Relaxed structures: P-3m1 CaMg2Sb2(0001) on I4/mmm Ba4As2O(101)

8 cells of CaMg2Sb2(0001) on 3 of Ba4As2O(101), with [14-50] along [1-3-1]; the film is strained by −3.3% and −4.4% in the plane and +2.4% along its normal. The learned potential PET-MAD placed the film on the substrate, for up to three pairs of terminations. DFT then relaxed up to 6 Å on each side of the interface, with the rest of the substrate held and the rest of the film rigid, and the same atoms of each slab alone.

The interface (30 As, 60 Ba, 24 Ca, 48 Mg, 15 O and 48 Sb atoms), relaxed in r2SCAN+rVV10:
225
Lattice="-7.7041 -8.9954 0 7.7041 -8.9954 0 0 0 60.48" pbc="T T F"
Ba -2.572 -10.996 7.097
Ba 2.564 -10.996 7.097
Ba -0.004 -2.001 7.097
O -5.141 -10.297 7.285
O -0.005 -10.297 7.285
O 5.131 -10.297 7.285
Ba -5.143 -8.029 8.339
Ba -0.007 -8.029 8.339
Ba 5.129 -8.029 8.339
As -2.565 -13.761 9.109
As 2.571 -13.761 9.109
As 0.003 -4.766 9.109
Ba -5.134 -11.743 9.45
Ba 0.002 -11.743 9.45
Ba 5.138 -11.743 9.45
As -2.574 -9.218 10.165
As 2.562 -9.218 10.165
As -0.006 -0.223 10.165
Ba 0 -15.061 11.234
Ba -2.568 -6.065 11.234
Ba 2.568 -6.065 11.234
Ba -2.568 -12.126 12.027
O 0 -12.126 12.027
Ba 2.568 -12.126 12.027
O -2.568 -3.13 12.027
Ba 0 -3.13 12.027
O 2.568 -3.13 12.027
Ba -5.136 -9.232 12.889
Ba 0 -9.232 12.889
Ba 5.136 -9.232 12.889
As -5.136 -6.107 13.819
As 0 -6.107 13.819
As 5.136 -6.107 13.819
Ba 0 -12.859 14.488
Ba -2.568 -3.864 14.488
Ba 2.568 -3.863 14.488
As -2.568 -10.615 15.156
As 2.568 -10.615 15.156
As 0 -1.62 15.156
Ba 0 -16.486 16.087
Ba -2.568 -7.491 16.087
Ba 2.568 -7.491 16.087
Ba -2.568 -13.592 16.949
O 0 -13.592 16.949
Ba 2.568 -13.592 16.949
O -2.568 -4.597 16.949
Ba 0 -4.597 16.949
O 2.568 -4.597 16.949
Ba -5.136 -10.698 17.811
Ba 0 -10.698 17.811
Ba 5.136 -10.698 17.811
As -5.136 -7.574 18.742
As 0 -7.574 18.742
As 5.136 -7.574 18.742
Ba 0 -14.325 19.41
Ba -2.568 -5.33 19.41
Ba 2.568 -5.33 19.41
As -2.568 -12.081 20.078
As 2.568 -12.081 20.078
As 0 -3.086 20.078
Ba 0 -17.952 21.009
Ba -2.568 -8.957 21.009
Ba 2.568 -8.957 21.009
O 0 -15.058 21.871
Ba -5.136 -6.063 21.871
O -2.568 -6.063 21.871
Ba 0 -6.063 21.871
O 2.568 -6.063 21.871
Ba 5.136 -6.063 21.871
Ba 0 -12.164 22.733
Ba -2.568 -3.169 22.733
Ba 2.568 -3.169 22.733
As -5.136 -9.04 23.664
As 0 -9.04 23.664
As 5.136 -9.04 23.664
Ba 0 -15.791 24.332
Ba -2.568 -6.796 24.332
Ba 2.568 -6.796 24.332
As -2.568 -13.548 25.001
As 2.568 -13.548 25.001
As 0 -4.552 25.001
Ba -2.344 -10.366 25.767
Ba 2.65 -10.392 25.888
Ba -0.26 -1.377 25.986
Ba -5.124 -7.897 26.849
Ba -0.032 -7.607 26.778
O 0.011 -16.42 26.945
O -2.611 -7.55 26.898
Ba 5.117 -7.401 26.992
O 2.553 -7.234 26.989
Ba 0.237 -13.686 27.358
Ba -2.647 -4.699 27.393
Ba 2.361 -4.589 27.548
As 0.19 -10.489 28.261
As 5.009 -10.445 28.305
As -5.311 -10.449 29.024
As 2.582 -14.797 29.439
As -0.107 -5.754 29.369
Ba 2.419 -8.132 29.46
Ba 0.118 -16.936 29.598
Ba -2.401 -11.681 29.693
Ba -2.643 -7.853 29.684
As -2.635 -14.815 29.998
Ba 2.618 -11.79 30.364
Ba -0.56 -2.75 30.517
Mg -5.159 -10.68 31.857
Mg -0.068 -6.018 31.89
Mg -5.147 -6.241 32.055
Mg 3.306 -5.694 32.09
Mg -1.339 -13.766 32.276
Mg 6.039 -8.57 32.861
Sb -2.594 -11.124 33.042
Mg -1.113 -8.852 32.957
Sb -6.579 -8.554 33.015
Sb 1.553 -8.233 32.991
Sb 5.073 -11.076 33.23
Sb -2.55 -6.522 33.191
Sb 1.357 -3.992 33.192
Sb 1.175 -13.134 33.346
Mg 2.429 -10.734 33.623
Sb 5.093 -6.372 34.045
Ca -3.984 -8.717 35.079
Ca -0.05 -1.927 35.138
Ca 3.91 -13.34 35.16
Ca 0.1 -15.419 35.308
Ca -3.994 -13.059 35.321
Ca 0.007 -6.309 35.254
Ca -0.283 -11.116 35.383
Ca 3.819 -8.603 35.492
Sb 2.488 -10.952 37.054
Sb -1.346 -8.673 37.086
Sb -1.361 -13.204 37.238
Sb -5.208 -10.893 37.16
Sb 6.396 -8.693 37.196
Sb -5.154 -6.443 37.171
Sb 2.491 -6.408 37.223
Sb -1.335 -4.166 37.159
Mg 1.239 -13.175 38.157
Mg -2.613 -10.927 38.157
Mg 5.091 -10.926 38.157
Mg -6.465 -8.678 38.157
Mg 1.239 -8.678 38.157
Mg -2.613 -6.429 38.157
Mg 5.091 -6.429 38.157
Mg 1.239 -4.18 38.157
Mg -1.348 -13.177 40.091
Mg -5.2 -10.928 40.091
Mg 2.504 -10.928 40.091
Mg -1.348 -8.68 40.091
Mg 6.356 -8.679 40.091
Mg -5.2 -6.431 40.091
Mg 2.504 -6.431 40.091
Mg -1.348 -4.182 40.091
Sb 1.23 -13.176 41.086
Sb -2.622 -10.927 41.086
Sb 5.082 -10.927 41.086
Sb -6.474 -8.678 41.086
Sb 1.23 -8.678 41.086
Sb -2.622 -6.429 41.086
Sb 5.082 -6.429 41.086
Sb 1.23 -4.18 41.086
Ca -0.055 -15.425 42.983
Ca -3.907 -13.176 42.983
Ca 3.797 -13.176 42.983
Ca -0.055 -10.927 42.983
Ca -3.907 -8.678 42.983
Ca 3.797 -8.678 42.983
Ca -0.055 -6.429 42.983
Ca -0.055 -1.931 42.983
Sb -1.338 -13.175 44.88
Sb -5.19 -10.926 44.88
Sb 2.514 -10.926 44.88
Sb -1.338 -8.677 44.88
Sb 6.366 -8.677 44.88
Sb -5.19 -6.428 44.88
Sb 2.514 -6.428 44.88
Sb -1.338 -4.18 44.88
Mg 1.239 -13.175 45.875
Mg -2.613 -10.927 45.875
Mg 5.091 -10.926 45.875
Mg -6.465 -8.678 45.875
Mg 1.239 -8.678 45.875
Mg -2.613 -6.429 45.875
Mg 5.091 -6.429 45.875
Mg 1.239 -4.18 45.875
Mg -1.348 -13.177 47.809
Mg -5.2 -10.928 47.809
Mg 2.504 -10.928 47.809
Mg -1.348 -8.68 47.809
Mg 6.356 -8.679 47.809
Mg -5.2 -6.431 47.809
Mg 2.504 -6.431 47.809
Mg -1.348 -4.182 47.809
Sb 1.23 -13.176 48.804
Sb -2.622 -10.927 48.804
Sb 5.082 -10.927 48.804
Sb -6.474 -8.678 48.804
Sb 1.23 -8.678 48.804
Sb -2.622 -6.429 48.804
Sb 5.082 -6.429 48.804
Sb 1.23 -4.18 48.804
Ca -0.048 -15.424 50.683
Ca -3.9 -13.175 50.683
Ca 3.804 -13.175 50.683
Ca -0.048 -10.926 50.683
Ca -3.9 -8.677 50.683
Ca 3.804 -8.677 50.683
Ca -0.048 -6.428 50.683
Ca -0.048 -1.93 50.683
Sb -1.335 -13.175 52.657
Sb -5.187 -10.926 52.657
Sb 2.517 -10.926 52.657
Sb -1.335 -8.677 52.657
Sb 6.369 -8.677 52.657
Sb -5.187 -6.428 52.657
Sb 2.517 -6.428 52.657
Sb -1.335 -4.179 52.657
Mg 1.243 -13.173 53.409
Mg -2.609 -10.924 53.409
Mg 5.095 -10.924 53.409
Mg -6.462 -8.675 53.409
Mg 1.242 -8.675 53.409
Mg -2.61 -6.426 53.409
Mg 5.095 -6.426 53.409
Mg 1.242 -4.177 53.409

The strained slab of P-3m1 CaMg2Sb2(0001) alone (24 Ca, 48 Mg and 48 Sb atoms), relaxed in r2SCAN+rVV10:
120
Lattice="-7.7041 -8.9954 0 7.7041 -8.9954 0 0 0 34.56" pbc="T T F"
Mg -1.363 -13.173 6.855
Mg -5.215 -10.924 6.855
Mg 2.489 -10.924 6.855
Mg -1.363 -8.675 6.855
Mg 6.341 -8.675 6.855
Mg -5.215 -6.427 6.855
Mg 2.489 -6.426 6.855
Mg -1.363 -4.178 6.855
Sb 1.218 -13.174 7.607
Sb -2.634 -10.925 7.607
Sb 5.07 -10.925 7.607
Sb -6.486 -8.676 7.607
Sb 1.218 -8.676 7.607
Sb -2.634 -6.428 7.607
Sb 5.07 -6.427 7.607
Sb 1.218 -4.179 7.607
Ca -0.064 -15.425 9.582
Ca -3.916 -13.176 9.582
Ca 3.788 -13.176 9.582
Ca -0.064 -10.927 9.582
Ca -3.916 -8.678 9.582
Ca 3.788 -8.678 9.582
Ca -0.064 -6.43 9.582
Ca -0.064 -1.932 9.582
Sb -1.345 -13.174 11.463
Sb -5.197 -10.925 11.463
Sb 2.507 -10.925 11.463
Sb -1.345 -8.676 11.463
Sb 6.359 -8.676 11.463
Sb -5.197 -6.427 11.463
Sb 2.507 -6.427 11.463
Sb -1.345 -4.178 11.463
Mg 1.234 -13.172 12.452
Mg -2.618 -10.923 12.452
Mg 5.086 -10.923 12.452
Mg -6.47 -8.674 12.452
Mg 1.234 -8.674 12.452
Mg -2.618 -6.425 12.452
Mg 5.087 -6.425 12.452
Mg 1.234 -4.176 12.452
Mg -1.352 -13.174 14.387
Mg -5.204 -10.925 14.387
Mg 2.5 -10.925 14.387
Mg -1.352 -8.676 14.387
Mg 6.352 -8.676 14.387
Mg -5.204 -6.427 14.387
Mg 2.5 -6.427 14.387
Mg -1.352 -4.178 14.387
Sb 1.225 -13.172 15.381
Sb -2.627 -10.923 15.381
Sb 5.077 -10.923 15.381
Sb -6.479 -8.675 15.381
Sb 1.225 -8.674 15.381
Sb -2.627 -6.426 15.381
Sb 5.077 -6.426 15.381
Sb 1.225 -4.177 15.381
Ca -0.059 -15.421 17.279
Ca -3.911 -13.172 17.279
Ca 3.793 -13.172 17.279
Ca -0.059 -10.923 17.279
Ca -3.911 -8.675 17.279
Ca 3.793 -8.674 17.279
Ca -0.059 -6.426 17.279
Ca -0.059 -1.928 17.279
Sb -1.342 -13.172 19.175
Sb -5.194 -10.923 19.175
Sb 2.51 -10.923 19.175
Sb -1.342 -8.674 19.175
Sb 6.362 -8.674 19.175
Sb -5.194 -6.425 19.175
Sb 2.51 -6.425 19.175
Sb -1.342 -4.176 19.175
Mg 1.234 -13.172 20.17
Mg -2.618 -10.923 20.17
Mg 5.086 -10.923 20.17
Mg -6.47 -8.674 20.17
Mg 1.234 -8.674 20.17
Mg -2.618 -6.425 20.17
Mg 5.087 -6.425 20.17
Mg 1.234 -4.176 20.17
Mg -1.352 -13.174 22.105
Mg -5.204 -10.925 22.105
Mg 2.5 -10.925 22.105
Mg -1.352 -8.676 22.105
Mg 6.352 -8.676 22.105
Mg -5.204 -6.427 22.105
Mg 2.5 -6.427 22.105
Mg -1.352 -4.178 22.105
Sb 1.225 -13.172 23.099
Sb -2.627 -10.923 23.099
Sb 5.077 -10.923 23.099
Sb -6.479 -8.675 23.099
Sb 1.225 -8.674 23.099
Sb -2.627 -6.426 23.099
Sb 5.077 -6.426 23.099
Sb 1.225 -4.177 23.099
Ca -0.052 -15.42 24.978
Ca -3.905 -13.171 24.978
Ca 3.799 -13.171 24.978
Ca -0.053 -10.922 24.978
Ca -3.905 -8.674 24.978
Ca 3.799 -8.673 24.978
Ca -0.052 -6.425 24.978
Ca -0.053 -1.927 24.978
Sb -1.339 -13.171 26.952
Sb -5.191 -10.922 26.952
Sb 2.513 -10.922 26.952
Sb -1.339 -8.673 26.952
Sb 6.365 -8.673 26.952
Sb -5.191 -6.424 26.952
Sb 2.513 -6.424 26.952
Sb -1.339 -4.176 26.952
Mg 1.238 -13.169 27.705
Mg -2.614 -10.92 27.705
Mg 5.09 -10.92 27.705
Mg -6.466 -8.671 27.705
Mg 1.238 -8.671 27.705
Mg -2.614 -6.423 27.705
Mg 5.09 -6.422 27.705
Mg 1.238 -4.174 27.705

The interface (30 As, 60 Ba, 24 Ca, 48 Mg, 15 O and 48 Sb atoms), relaxed in r2SCAN+rVV10:
225
Lattice="-7.7041 -8.9954 0 7.7041 -8.9954 0 0 0 60.48" pbc="T T F"
Ba -5.145 -7.833 7.266
Ba -0.009 -7.833 7.266
Ba 5.127 -7.833 7.266
Ba -5.139 -11.847 8.053
Ba -0.003 -11.847 8.053
Ba 5.133 -11.847 8.053
As -2.573 -13.951 8.181
As 2.563 -13.951 8.181
As -0.004 -4.956 8.181
As -2.577 -9.211 8.917
As 2.559 -9.211 8.917
As -0.009 -0.216 8.917
Ba -0.006 -15.115 10.16
Ba -2.574 -6.119 10.16
Ba 2.562 -6.119 10.16
O -0.004 -12.006 10.62
O -2.572 -3.01 10.62
O 2.564 -3.01 10.62
Ba -2.572 -12.086 10.815
Ba 2.564 -12.086 10.815
Ba -0.004 -3.09 10.815
Ba -5.143 -9.309 11.562
Ba -0.007 -9.309 11.562
Ba 5.129 -9.309 11.562
As -5.136 -6.107 12.59
As 0 -6.107 12.59
As 5.136 -6.107 12.59
Ba 0 -12.859 13.259
Ba -2.568 -3.864 13.259
Ba 2.568 -3.863 13.259
As -2.568 -10.615 13.927
As 2.568 -10.615 13.927
As 0 -1.62 13.927
Ba 0 -16.486 14.858
Ba -2.568 -7.491 14.858
Ba 2.568 -7.491 14.858
Ba -2.568 -13.592 15.72
O 0 -13.592 15.72
Ba 2.568 -13.592 15.72
O -2.568 -4.597 15.72
Ba 0 -4.597 15.72
O 2.568 -4.597 15.72
Ba -5.136 -10.698 16.582
Ba 0 -10.698 16.582
Ba 5.136 -10.698 16.582
As -5.136 -7.574 17.513
As 0 -7.574 17.513
As 5.136 -7.574 17.513
Ba 0 -14.325 18.181
Ba -2.568 -5.33 18.181
Ba 2.568 -5.33 18.181
As -2.568 -12.081 18.85
As 2.568 -12.081 18.85
As 0 -3.086 18.85
Ba 0 -17.952 19.78
Ba -2.568 -8.957 19.78
Ba 2.568 -8.957 19.78
O 0 -15.058 20.642
Ba -5.136 -6.063 20.642
O -2.568 -6.063 20.642
Ba 0 -6.063 20.642
O 2.568 -6.063 20.642
Ba 5.136 -6.063 20.642
Ba 0 -12.164 21.504
Ba -2.568 -3.169 21.504
Ba 2.568 -3.169 21.504
As -5.136 -9.04 22.435
As 0 -9.04 22.435
As 5.136 -9.04 22.435
Ba 0 -15.791 23.104
Ba -2.568 -6.796 23.104
Ba 2.568 -6.796 23.104
As -2.568 -13.548 23.772
As 2.568 -13.548 23.772
As 0 -4.552 23.772
Ba -2.568 -10.423 24.703
Ba 2.568 -10.423 24.703
Ba 0 -1.428 24.703
O -0.023 -16.651 25.547
O -2.524 -7.761 25.537
Ba -5.101 -7.589 25.451
Ba 0.027 -7.625 25.711
Ba 5.095 -7.554 25.674
O 2.554 -7.077 25.808
Ba 2.516 -4.5 25.93
Ba 0.118 -13.642 26.342
Ba -2.583 -4.651 26.425
As 5.114 -10.531 27.103
As -5.145 -10.515 27.238
As 0.012 -10.494 27.397
Ba 0.191 -17.165 28.016
Ba -2.679 -8.162 28.13
As 2.566 -14.815 28.231
Ba 2.494 -7.304 28.53
As -0.405 -5.967 28.828
As -2.162 -15.065 28.851
Ba -2.615 -11.844 29.047
Ba 2.545 -11.601 29.16
Ba 0.416 -2.859 29.439
Ba 5.206 -9.221 29.984
O -2.849 -9.64 30.237
O 2.659 -9.019 30.317
O 0.083 -0.517 30.364
Ba -5.226 -8.15 30.585
Ba -0.074 -9.135 30.677
Mg -1.291 -14.874 31.428
Mg -0.942 -5.705 31.477
Mg -2.997 -10.119 32.068
Mg 2.912 -8.413 32.187
Mg -0.351 -0.882 32.235
Mg 3.171 -3.937 32.526
Sb -1.93 -3.318 32.617
Mg 3.037 -12.726 32.661
Sb -1.879 -12.518 32.875
Sb 1.577 -6.032 32.919
Sb 1.488 -14.942 33.105
Sb 5.557 -7.972 33.18
Sb -5.64 -10.493 33.324
Sb -1.988 -7.821 33.269
Sb 1.615 -10.531 33.353
Mg -4.593 -7.984 33.96
Ca 0.483 -3.717 34.945
Ca 4.36 -10.31 34.963
Ca 4.318 -5.879 35.049
Ca 0.459 -12.705 35.114
Ca 0.544 -8.163 35.084
Ca -3.082 -5.508 35.054
Ca 0.236 -17.047 35.188
Ca -3.12 -10.567 35.257
Sb -4.604 -8.107 36.914
Sb 3.095 -12.605 37.004
Sb 3.098 -8.118 37.01
Sb -0.73 -5.869 37.022
Sb 3.078 -3.641 37.003
Sb -0.761 -1.405 36.979
Sb -0.79 -14.852 37.056
Sb -0.721 -10.375 37.066
Mg 1.825 -14.868 37.996
Mg -2.027 -12.619 37.996
Mg -5.879 -10.37 37.996
Mg 1.825 -10.37 37.996
Mg -2.027 -8.121 37.996
Mg 5.677 -8.121 37.996
Mg 1.825 -5.872 37.996
Mg -2.027 -3.623 37.996
Mg -0.761 -14.87 39.93
Mg 3.091 -12.621 39.93
Mg -0.761 -10.372 39.93
Mg -4.613 -8.123 39.93
Mg 3.091 -8.123 39.93
Mg -0.761 -5.874 39.93
Mg 3.091 -3.625 39.93
Mg -0.761 -1.376 39.93
Sb 1.816 -14.868 40.925
Sb -2.036 -12.619 40.925
Sb -5.888 -10.37 40.925
Sb 1.816 -10.37 40.925
Sb -2.036 -8.121 40.925
Sb 5.668 -8.121 40.925
Sb 1.816 -5.873 40.925
Sb -2.036 -3.624 40.925
Ca 0.532 -17.117 42.822
Ca 0.532 -12.619 42.822
Ca -3.32 -10.37 42.822
Ca 4.384 -10.37 42.822
Ca 0.532 -8.121 42.822
Ca -3.32 -5.872 42.822
Ca 4.384 -5.872 42.822
Ca 0.532 -3.624 42.822
Sb -0.751 -14.867 44.719
Sb 3.101 -12.618 44.719
Sb -0.751 -10.37 44.719
Sb -4.603 -8.121 44.719
Sb 3.101 -8.121 44.719
Sb -0.751 -5.872 44.719
Sb 3.101 -3.623 44.719
Sb -0.751 -1.374 44.719
Mg 1.825 -14.868 45.714
Mg -2.027 -12.619 45.714
Mg -5.879 -10.37 45.714
Mg 1.825 -10.37 45.714
Mg -2.027 -8.121 45.714
Mg 5.677 -8.121 45.714
Mg 1.825 -5.872 45.714
Mg -2.027 -3.623 45.714
Mg -0.761 -14.87 47.648
Mg 3.091 -12.621 47.648
Mg -0.761 -10.372 47.648
Mg -4.613 -8.123 47.648
Mg 3.091 -8.123 47.648
Mg -0.761 -5.874 47.648
Mg 3.091 -3.625 47.648
Mg -0.761 -1.376 47.648
Sb 1.816 -14.868 48.643
Sb -2.036 -12.619 48.643
Sb -5.888 -10.37 48.643
Sb 1.816 -10.37 48.643
Sb -2.036 -8.121 48.643
Sb 5.668 -8.121 48.643
Sb 1.816 -5.873 48.643
Sb -2.036 -3.624 48.643
Ca 0.538 -17.116 50.522
Ca 0.538 -12.618 50.522
Ca -3.314 -10.369 50.522
Ca 4.39 -10.369 50.522
Ca 0.538 -8.12 50.522
Ca -3.314 -5.872 50.522
Ca 4.39 -5.871 50.522
Ca 0.538 -3.623 50.522
Sb -0.748 -14.867 52.496
Sb 3.103 -12.618 52.496
Sb -0.748 -10.369 52.496
Sb -4.601 -8.12 52.496
Sb 3.103 -8.12 52.496
Sb -0.749 -5.871 52.496
Sb 3.104 -3.622 52.496
Sb -0.748 -1.374 52.496
Mg 1.829 -14.865 53.248
Mg -2.023 -12.616 53.248
Mg -5.875 -10.367 53.248
Mg 1.829 -10.367 53.248
Mg -2.023 -8.118 53.248
Mg 5.681 -8.118 53.248
Mg 1.829 -5.869 53.248
Mg -2.023 -3.621 53.248
